Relaxed structures from a DFT study of O2 on Se's site in free-standing monolayer 2H-MoSe2

They can include metastable forms and reference structures, such as a clean host or a free molecule. Learned potentials proposed many of the starting structures, and made any amorphous part.

A slab (Mo36O2Se71, charge -2), relaxed in r2SCAN+rVV10:
109
Lattice="19.822 0 0 -9.911 17.1663 0 0 0 19" pbc="T T F"
Se 0.012 1.826 7.625
Se -8.246 16.144 7.74
Se 8.236 16.145 7.729
Se 13.229 1.925 7.843
Se 16.532 1.907 7.784
Se 13.24 7.586 7.847
Se 0.018 7.746 7.761
Se -4.937 10.446 7.811
Se 8.246 10.436 7.818
Se 11.569 10.433 7.813
Se -1.647 10.539 7.796
Se 1.652 10.525 7.833
Se 4.938 10.472 7.823
Se -6.597 13.304 7.78
Se 6.592 13.316 7.786
Se 9.905 13.288 7.77
Se -3.294 13.36 7.783
Se 0.002 13.39 7.797
Se 3.295 13.366 7.798
Se -4.934 16.194 7.779
Se -1.657 16.244 7.817
Se 1.645 16.242 7.816
Se 4.941 16.212 7.785
Se 3.262 1.897 7.855
Se 6.551 1.939 7.883
Se 9.894 1.928 7.851
Se -1.554 4.717 7.919
Se 4.871 4.771 7.918
Se 8.223 4.759 7.881
Se 11.567 4.757 7.863
Se 14.913 4.757 7.854
Se -3.246 7.587 7.866
Se 3.263 7.619 7.882
Se 6.572 7.588 7.879
Se 9.904 7.589 7.851
Se 1.539 4.682 8.188
Mo 9.884 17.131 9.337
Mo 18.269 2.636 9.433
Mo -4.951 14.287 9.435
Mo 4.956 14.305 9.445
Mo 8.261 14.266 9.42
Mo 11.552 14.255 9.416
Mo -6.594 17.097 9.432
Mo 6.617 17.146 9.419
Mo 9.906 0.012 9.485
Mo 13.223 0.001 9.47
Mo 14.911 2.84 9.495
Mo 8.242 2.854 9.526
Mo 11.566 2.85 9.508
Mo -3.257 5.65 9.525
Mo 9.903 5.701 9.522
Mo 13.238 5.692 9.512
Mo 11.572 8.545 9.491
Mo -4.927 8.555 9.487
Mo 1.613 8.647 9.519
Mo 4.932 8.602 9.514
Mo 8.251 8.554 9.503
Mo -1.593 8.677 9.481
Mo 6.602 11.43 9.463
Mo 9.908 11.406 9.453
Mo 13.223 11.412 9.452
Mo -3.305 11.472 9.452
Mo -0.01 11.505 9.466
Mo 3.308 11.483 9.473
Mo -1.656 14.325 9.456
Mo 1.653 14.331 9.462
Mo -3.323 17.154 9.48
Mo 1.508 2.511 9.568
Mo 4.883 2.847 9.563
Mo 6.57 5.692 9.552
Mo 3.302 5.79 9.613
Mo -0.097 6.062 9.58
O -0.082 1.624 10.451
Se 16.594 1.84 11.133
Se 13.248 1.892 11.143
Se -1.544 4.602 11.108
Se -3.247 7.616 11.131
Se 13.245 7.611 11.149
Se -4.941 10.482 11.115
Se 4.953 10.528 11.14
Se 8.257 10.483 11.127
Se 11.57 10.473 11.117
Se -1.666 10.575 11.129
Se 1.647 10.579 11.139
Se -6.616 13.334 11.086
Se 9.909 13.327 11.086
Se -3.312 13.366 11.108
Se -0.004 13.397 11.122
Se 3.311 13.388 11.119
Se 6.617 13.354 11.097
Se -8.312 16.185 11.051
Se -4.971 16.161 11.111
Se -1.663 16.213 11.13
Se 1.66 16.224 11.129
Se 4.985 16.208 11.1
Se 8.287 16.196 11.058
Se 3.279 1.723 11.179
Se 6.577 1.877 11.169
Se 9.911 1.896 11.165
Se 4.902 4.746 11.236
Se 14.912 4.734 11.174
Se 8.248 4.752 11.191
Se 11.578 4.751 11.169
Se 6.589 7.63 11.171
Se 9.916 7.617 11.161
Se 3.296 7.731 11.216
O 1.289 3.52 11.305
Se -0.05 7.867 11.283
Se 1.499 5.259 11.375

A slab (Mo36O2Se71, charge -2), relaxed in HSE06:
109
Lattice="19.6876 0 0 -9.8438 17.05 0 0 0 19" pbc="T T F"
Se 0.078 1.936 7.686
Se 3.309 1.887 7.928
Se 16.333 1.966 7.931
Se -1.652 4.768 7.918
Se 1.645 4.759 7.934
Se 0.001 7.611 7.949
Se 8.225 16 7.931
Se -8.18 16.073 7.917
Se 4.892 16.085 7.932
Se 6.575 1.893 7.971
Se 9.845 1.892 7.981
Se 13.117 1.898 7.988
Se 4.934 4.742 7.961
Se 8.209 4.735 7.986
Se 11.482 4.737 7.995
Se 14.742 4.761 7.964
Se -3.279 7.581 7.99
Se 3.286 7.586 7.971
Se 6.566 7.581 7.986
Se 9.845 7.577 7.996
Se 13.126 7.588 7.992
Se -4.918 10.42 7.991
Se -1.639 10.432 7.979
Se 1.643 10.431 7.979
Se 4.921 10.419 7.981
Se 8.204 10.415 7.994
Se 11.495 10.413 7.992
Se 6.56 13.248 7.986
Se 9.855 13.227 7.965
Se -6.557 13.259 7.988
Se -3.269 13.255 7.979
Se 0.003 13.262 7.978
Se 3.278 13.258 7.984
Se -4.894 16.087 7.952
Se -1.629 16.098 7.979
Se 1.637 16.099 7.984
Mo 0.098 0.063 9.54
Mo 1.614 2.818 9.514
Mo -1.529 2.894 9.541
Mo 9.844 0.002 9.632
O 18.035 0.939 9.592
Mo 4.925 2.844 9.6
Mo 8.208 2.837 9.631
Mo 11.473 2.834 9.637
Mo 14.737 2.895 9.624
Mo -0.034 5.715 9.578
Mo 3.287 5.682 9.6
Mo 6.563 5.682 9.626
Mo 9.842 5.682 9.641
Mo 13.124 5.698 9.638
Mo 16.405 5.662 9.617
Mo -4.919 8.529 9.639
Mo -1.619 8.542 9.622
Mo 1.638 8.531 9.618
Mo 4.921 8.528 9.63
Mo 8.202 8.522 9.641
Mo 11.489 8.526 9.645
Mo -6.557 11.366 9.639
Mo -3.275 11.37 9.635
Mo 0.001 11.374 9.63
Mo 3.284 11.364 9.632
Mo 6.551 11.358 9.636
Mo 9.857 11.357 9.638
Mo -4.896 14.215 9.622
Mo -1.633 14.204 9.63
Mo 1.636 14.204 9.632
Mo 4.908 14.223 9.629
Mo 8.231 14.154 9.623
Mo 11.47 14.216 9.617
Mo -6.555 17.012 9.578
Mo -3.276 17.043 9.618
Mo 3.288 17.027 9.63
Mo 6.462 16.992 9.618
O 0.15 1.976 10.495
Se 3.228 1.893 11.208
Se -1.599 4.705 11.249
Se 1.61 4.687 11.202
Se -8.208 16.151 11.248
Se 6.544 1.892 11.264
Se 9.839 1.889 11.287
Se 13.132 1.896 11.275
Se 16.374 1.958 11.28
Se 4.906 4.726 11.256
Se 8.195 4.731 11.281
Se 11.486 4.733 11.286
Se 14.765 4.753 11.29
Se -3.261 7.565 11.266
Se 0.006 7.569 11.262
Se 3.271 7.56 11.263
Se 6.555 7.571 11.281
Se 9.842 7.576 11.29
Se 13.133 7.584 11.292
Se -4.914 10.423 11.287
Se -1.634 10.421 11.281
Se 1.641 10.416 11.275
Se 4.916 10.415 11.287
Se 8.202 10.42 11.285
Se 11.494 10.421 11.292
Se -6.562 13.283 11.266
Se -3.276 13.265 11.281
Se 0.001 13.26 11.285
Se 3.28 13.26 11.279
Se 6.567 13.262 11.275
Se 9.86 13.251 11.287
Se 8.241 16.039 11.28
Se -4.929 16.112 11.259
Se -1.643 16.103 11.276
Se 1.64 16.101 11.279
Se 4.905 16.092 11.314

A slab (Mo36O2Se71, charge +1, net moment 1 μB), relaxed in rev-vdW-DF2:
109
Lattice="19.8217 0 0 -9.9108 17.1661 0 0 0 19" pbc="T T F"
Se 0.066 1.946 7.679
Se 3.338 1.912 7.86
Se 6.62 1.909 7.912
Se 9.908 1.911 7.931
Se 13.196 1.908 7.937
Se 16.445 1.98 7.923
Se -1.659 4.775 7.879
Se 1.672 4.793 7.861
Se 4.972 4.778 7.908
Se 8.267 4.773 7.93
Se 11.561 4.775 7.944
Se 14.853 4.797 7.937
Se -3.305 7.628 7.937
Se 0.003 7.642 7.91
Se 3.312 7.638 7.912
Se 6.615 7.633 7.93
Se 9.916 7.632 7.942
Se 13.213 7.639 7.939
Se -4.955 10.491 7.941
Se -1.653 10.492 7.93
Se 1.653 10.496 7.925
Se 4.957 10.486 7.931
Se 8.265 10.485 7.943
Se 11.57 10.484 7.94
Se -3.302 13.35 7.93
Se 3.305 13.35 7.937
Se 6.598 13.335 7.936
Se 9.929 13.326 7.938
Se -6.608 13.351 7.937
Se 0.001 13.352 7.93
Se 8.285 16.114 7.924
Se -8.258 16.203 7.881
Se -4.943 16.209 7.91
Se -1.646 16.211 7.925
Se 1.651 16.214 7.938
Se 4.939 16.204 7.903
Mo 1.645 2.855 9.474
Mo 3.29 0.006 9.557
Mo 6.609 0.007 9.589
Mo 9.905 0.005 9.606
Mo 0.107 0.08 9.563
Mo -1.534 2.916 9.562
Mo 4.953 2.863 9.57
Mo 8.253 2.864 9.601
Mo 11.551 2.861 9.612
Mo 14.81 2.905 9.613
Mo -3.279 5.711 9.604
Mo -0.001 5.707 9.557
Mo 3.303 5.719 9.57
Mo 6.61 5.723 9.597
Mo 9.908 5.725 9.614
Mo 13.212 5.741 9.616
Mo -4.954 8.582 9.615
Mo -1.645 8.58 9.598
Mo 1.659 8.58 9.589
Mo 4.955 8.576 9.601
Mo 8.26 8.579 9.614
Mo 11.567 8.585 9.619
Mo -6.608 11.446 9.615
Mo -3.3 11.446 9.608
Mo 0.001 11.443 9.602
Mo 3.305 11.437 9.605
Mo 6.602 11.433 9.611
Mo 9.925 11.433 9.616
Mo 8.267 14.234 9.612
Mo -8.255 14.33 9.606
Mo -4.955 14.314 9.599
Mo -1.652 14.307 9.602
Mo 1.65 14.303 9.607
Mo 4.953 14.318 9.611
Mo 6.525 17.119 9.615
Mo 3.314 17.158 9.612
O 18.171 0.956 9.672
O 0.173 2.006 10.53
Se 3.249 1.927 11.214
Se 1.64 4.709 11.213
Se 6.586 1.912 11.264
Se 9.896 1.909 11.282
Se 13.195 1.906 11.289
Se 16.451 1.99 11.289
Se -1.597 4.746 11.28
Se 4.944 4.762 11.252
Se 8.25 4.767 11.28
Se 11.559 4.772 11.286
Se 14.87 4.799 11.289
Se -3.287 7.623 11.277
Se 0.013 7.607 11.252
Se 3.297 7.608 11.263
Se 6.602 7.622 11.279
Se 9.91 7.629 11.29
Se 13.218 7.638 11.296
Se -4.949 10.494 11.286
Se -1.646 10.485 11.277
Se 1.651 10.48 11.273
Se 4.95 10.477 11.281
Se 8.26 10.485 11.286
Se 11.572 10.489 11.296
Se -0.003 13.35 11.278
Se 3.3 13.344 11.278
Se 6.595 13.333 11.288
Se 9.939 13.34 11.29
Se -6.603 13.369 11.279
Se -3.306 13.359 11.277
Se 8.296 16.113 11.288
Se -4.968 16.236 11.252
Se -1.661 16.217 11.274
Se 1.644 16.212 11.278
Se 4.935 16.2 11.321
Se -8.251 16.272 11.28

A slab (Mo36O2Se71), relaxed in rev-vdW-DF2:
109
Lattice="19.8217 0 0 -9.9108 17.1661 0 0 0 19" pbc="T T F"
Se 0.089 1.958 7.674
Se 3.337 1.914 7.882
Se 6.619 1.908 7.937
Se 16.43 1.986 7.913
Se -1.659 4.779 7.883
Se 1.675 4.793 7.882
Se 4.97 4.776 7.932
Se 14.851 4.8 7.948
Se 0.003 7.643 7.929
Se 3.31 7.638 7.937
Se 9.93 13.322 7.949
Se 8.284 16.096 7.913
Se -8.252 16.201 7.883
Se -4.942 16.207 7.929
Se 4.94 16.203 7.919
Se 9.906 1.908 7.955
Se 13.193 1.909 7.955
Se 8.265 4.771 7.955
Se 11.56 4.774 7.964
Se -3.304 7.631 7.953
Se 6.613 7.632 7.955
Se 9.914 7.631 7.965
Se 13.214 7.641 7.959
Se -4.953 10.492 7.961
Se -1.651 10.494 7.952
Se 1.653 10.495 7.951
Se 4.954 10.485 7.955
Se 8.263 10.485 7.964
Se 11.573 10.484 7.959
Se -3.3 13.35 7.953
Se 3.303 13.349 7.96
Se 6.598 13.331 7.955
Se -6.606 13.351 7.953
Se 0.001 13.352 7.955
Se -1.647 16.211 7.951
Se 1.65 16.212 7.96
Mo 1.631 2.849 9.492
Mo 3.29 0.004 9.571
Mo 6.605 0.006 9.612
Mo 9.907 0.003 9.628
Mo 0.092 0.072 9.552
O 18.175 0.956 9.625
Mo -1.544 2.904 9.552
Mo 4.954 2.862 9.594
Mo 8.253 2.862 9.625
Mo 11.551 2.861 9.632
Mo 14.82 2.905 9.62
Mo -3.28 5.71 9.613
Mo -0.003 5.707 9.57
Mo 3.304 5.719 9.594
Mo 6.607 5.722 9.621
Mo 9.909 5.724 9.635
Mo 13.212 5.742 9.632
Mo -4.951 8.583 9.633
Mo -1.645 8.58 9.617
Mo 1.656 8.578 9.612
Mo 4.953 8.577 9.625
Mo 8.26 8.581 9.635
Mo 11.567 8.585 9.638
Mo -6.605 11.448 9.633
Mo -3.3 11.446 9.629
Mo 0.001 11.443 9.626
Mo 3.305 11.438 9.628
Mo 6.601 11.433 9.632
Mo 9.927 11.432 9.633
Mo 8.274 14.243 9.621
Mo -8.257 14.331 9.614
Mo -4.955 14.312 9.618
Mo -1.652 14.306 9.626
Mo 1.65 14.304 9.63
Mo 4.954 14.318 9.627
Mo 6.54 17.127 9.615
Mo 3.314 17.158 9.627
O 0.17 2.006 10.55
Se 3.241 1.923 11.229
Se 1.634 4.706 11.228
Se 6.585 1.91 11.286
Se 9.899 1.908 11.303
Se 13.207 1.91 11.299
Se 16.463 1.989 11.311
Se -1.602 4.727 11.28
Se 4.941 4.76 11.275
Se 8.251 4.767 11.301
Se 11.563 4.771 11.305
Se 14.871 4.794 11.296
Se -3.286 7.616 11.292
Se 0.008 7.6 11.27
Se 3.295 7.608 11.286
Se 6.602 7.623 11.301
Se 9.911 7.629 11.309
Se 13.22 7.638 11.312
Se -4.949 10.494 11.304
Se -1.647 10.483 11.297
Se 1.65 10.479 11.295
Se 4.95 10.479 11.303
Se 8.262 10.489 11.305
Se 11.573 10.491 11.312
Se -0.002 13.35 11.3
Se 3.304 13.349 11.298
Se 6.605 13.343 11.299
Se 9.936 13.343 11.297
Se -6.61 13.373 11.292
Se -3.308 13.359 11.297
Se 8.302 16.123 11.312
Se -4.976 16.234 11.271
Se -1.662 16.217 11.295
Se 1.651 16.214 11.298
Se 4.952 16.21 11.326
Se -8.27 16.276 11.28

A slab (Mo36O2Se71, charge -1, net moment 1 μB), relaxed in rev-vdW-DF2:
109
Lattice="19.8217 0 0 -9.9108 17.1661 0 0 0 19" pbc="T T F"
Se 0.083 1.955 7.667
Se 3.333 1.909 7.892
Se 6.618 1.907 7.944
Se 16.439 1.982 7.913
Se -1.661 4.792 7.889
Se 1.667 4.792 7.893
Se 4.967 4.775 7.937
Se 14.85 4.797 7.95
Se 3.308 7.639 7.944
Se 0.001 7.652 7.93
Se 8.284 16.107 7.913
Se -8.243 16.192 7.889
Se -4.935 16.202 7.93
Se 4.933 16.199 7.919
Se 9.909 1.907 7.959
Se 13.2 1.909 7.961
Se 8.264 4.771 7.961
Se 11.56 4.772 7.969
Se -3.303 7.635 7.959
Se 6.611 7.633 7.961
Se 9.913 7.631 7.971
Se 13.215 7.641 7.966
Se -4.952 10.493 7.966
Se -1.651 10.499 7.955
Se 1.653 10.498 7.954
Se 4.954 10.488 7.96
Se 8.261 10.487 7.969
Se 11.573 10.485 7.966
Se -6.602 13.349 7.959
Se -3.296 13.348 7.955
Se 3.3 13.349 7.961
Se 6.601 13.338 7.961
Se 9.927 13.323 7.95
Se 0.001 13.352 7.956
Se -1.644 16.209 7.954
Se 1.648 16.211 7.961
Mo 0.102 0.068 9.549
Mo 1.627 2.845 9.502
Mo 6.608 0 9.616
Mo 9.908 0.001 9.632
O 18.17 0.954 9.616
Mo -1.542 2.916 9.55
Mo 4.954 2.862 9.599
Mo 8.256 2.86 9.63
Mo 11.552 2.858 9.636
Mo 14.829 2.907 9.625
Mo -3.288 5.713 9.618
Mo -0.016 5.727 9.575
Mo 3.304 5.72 9.599
Mo 6.606 5.721 9.626
Mo 9.909 5.723 9.64
Mo 13.212 5.74 9.637
Mo -4.951 8.586 9.638
Mo -1.641 8.591 9.621
Mo 1.652 8.584 9.616
Mo 4.953 8.581 9.63
Mo 8.258 8.581 9.64
Mo 11.567 8.586 9.643
Mo -6.602 11.447 9.638
Mo -3.298 11.447 9.633
Mo 0 11.447 9.629
Mo 3.303 11.441 9.632
Mo 6.599 11.436 9.636
Mo 9.925 11.433 9.637
Mo 8.28 14.249 9.625
Mo -8.259 14.324 9.617
Mo -4.943 14.311 9.621
Mo -1.649 14.304 9.629
Mo 1.647 14.302 9.632
Mo 4.945 14.317 9.631
Mo 6.523 17.118 9.621
Mo -6.611 17.151 9.574
Mo 3.309 17.151 9.63
O 0.162 2.001 10.537
Se 3.242 1.916 11.232
Se 1.628 4.71 11.231
Se 6.585 1.907 11.288
Se 9.902 1.905 11.307
Se 13.213 1.908 11.301
Se 16.474 1.981 11.312
Se -1.606 4.735 11.28
Se 4.938 4.758 11.279
Se 8.25 4.765 11.304
Se 11.563 4.769 11.309
Se 14.871 4.791 11.304
Se -3.285 7.619 11.294
Se 0.006 7.609 11.278
Se 3.292 7.61 11.288
Se 6.6 7.623 11.304
Se 9.91 7.629 11.313
Se 13.221 7.637 11.315
Se -4.948 10.495 11.309
Se -1.646 10.488 11.302
Se 1.65 10.483 11.298
Se 4.949 10.483 11.307
Se 8.259 10.491 11.309
Se 11.573 10.493 11.315
Se 3.301 13.349 11.303
Se 6.607 13.35 11.301
Se 9.933 13.344 11.304
Se -6.606 13.373 11.294
Se -3.303 13.358 11.302
Se -0.002 13.35 11.305
Se 8.3 16.138 11.312
Se -4.97 16.229 11.277
Se -1.659 16.215 11.298
Se 1.649 16.212 11.302
Se 4.943 16.205 11.333
Se -8.266 16.27 11.279

A slab (Mo36O2Se71, charge -2), relaxed in rev-vdW-DF2:
109
Lattice="19.8217 0 0 -9.9108 17.1661 0 0 0 19" pbc="T T F"
Se 0.084 1.955 7.657
Se 3.333 1.899 7.899
Se 6.622 1.906 7.947
Se 16.446 1.974 7.903
Se -1.663 4.796 7.886
Se 1.658 4.798 7.9
Se 4.967 4.775 7.937
Se 14.846 4.789 7.94
Se 3.31 7.643 7.947
Se 0 7.662 7.923
Se 9.918 13.324 7.94
Se 8.279 16.117 7.904
Se -8.24 16.188 7.886
Se -4.928 16.197 7.924
Se 4.921 16.193 7.906
Se 9.913 1.904 7.959
Se 13.207 1.909 7.966
Se 8.265 4.772 7.961
Se 11.562 4.769 7.971
Se -3.302 7.631 7.965
Se 6.613 7.633 7.96
Se 9.912 7.63 7.971
Se 13.215 7.638 7.969
Se -4.954 10.492 7.969
Se -1.654 10.503 7.954
Se 1.652 10.501 7.956
Se 4.953 10.494 7.958
Se 8.259 10.49 7.971
Se 11.57 10.487 7.969
Se -3.293 13.344 7.954
Se -0.003 13.35 7.953
Se 3.295 13.348 7.961
Se 6.604 13.344 7.965
Se -6.605 13.352 7.965
Se -1.643 16.207 7.956
Se 1.644 16.206 7.961
Mo 0.104 0.074 9.537
Mo 1.62 2.841 9.498
Mo -1.535 2.914 9.537
Mo 9.908 0 9.633
O 18.16 0.949 9.596
Mo 4.955 2.862 9.597
Mo 8.265 2.861 9.631
Mo 11.551 2.853 9.637
Mo 14.844 2.909 9.625
Mo -0.03 5.748 9.572
Mo 3.304 5.722 9.597
Mo 6.607 5.722 9.625
Mo 9.907 5.722 9.641
Mo 13.216 5.735 9.638
Mo 16.522 5.698 9.616
Mo -4.953 8.585 9.639
Mo -1.632 8.601 9.621
Mo 1.646 8.586 9.616
Mo 4.959 8.588 9.63
Mo 8.257 8.58 9.641
Mo 11.567 8.586 9.645
Mo -6.604 11.446 9.639
Mo -3.298 11.448 9.635
Mo -0.005 11.45 9.63
Mo 3.302 11.442 9.633
Mo 6.594 11.438 9.637
Mo 9.923 11.44 9.638
Mo -4.93 14.313 9.621
Mo -1.65 14.299 9.63
Mo 1.639 14.298 9.633
Mo 4.934 14.32 9.631
Mo 8.289 14.262 9.624
Mo 11.544 14.321 9.616
Mo -6.6 17.13 9.572
Mo 3.306 17.14 9.631
Mo 6.494 17.101 9.62
Mo -3.304 17.16 9.617
O 0.158 1.998 10.528
Se 3.241 1.907 11.22
Se 1.619 4.714 11.219
Se 6.588 1.906 11.284
Se 9.906 1.902 11.31
Se 13.222 1.908 11.298
Se 16.49 1.968 11.308
Se -1.606 4.729 11.272
Se 4.937 4.758 11.275
Se 8.25 4.767 11.305
Se 11.565 4.765 11.309
Se 14.869 4.783 11.313
Se -3.282 7.614 11.288
Se 0.005 7.615 11.283
Se 3.293 7.614 11.284
Se 6.601 7.623 11.305
Se 9.909 7.629 11.314
Se 13.222 7.634 11.315
Se -4.949 10.494 11.308
Se -1.648 10.491 11.305
Se 1.649 10.484 11.297
Se 4.948 10.489 11.31
Se 8.257 10.494 11.308
Se 11.571 10.495 11.315
Se -0.006 13.348 11.31
Se 3.296 13.349 11.304
Se 9.924 13.347 11.313
Se -6.61 13.378 11.288
Se -3.301 13.354 11.305
Se 6.612 13.357 11.298
Se -4.966 16.224 11.282
Se -1.659 16.213 11.298
Se 1.645 16.208 11.304
Se 4.934 16.2 11.343
Se 8.296 16.158 11.307
Se -8.27 16.271 11.272
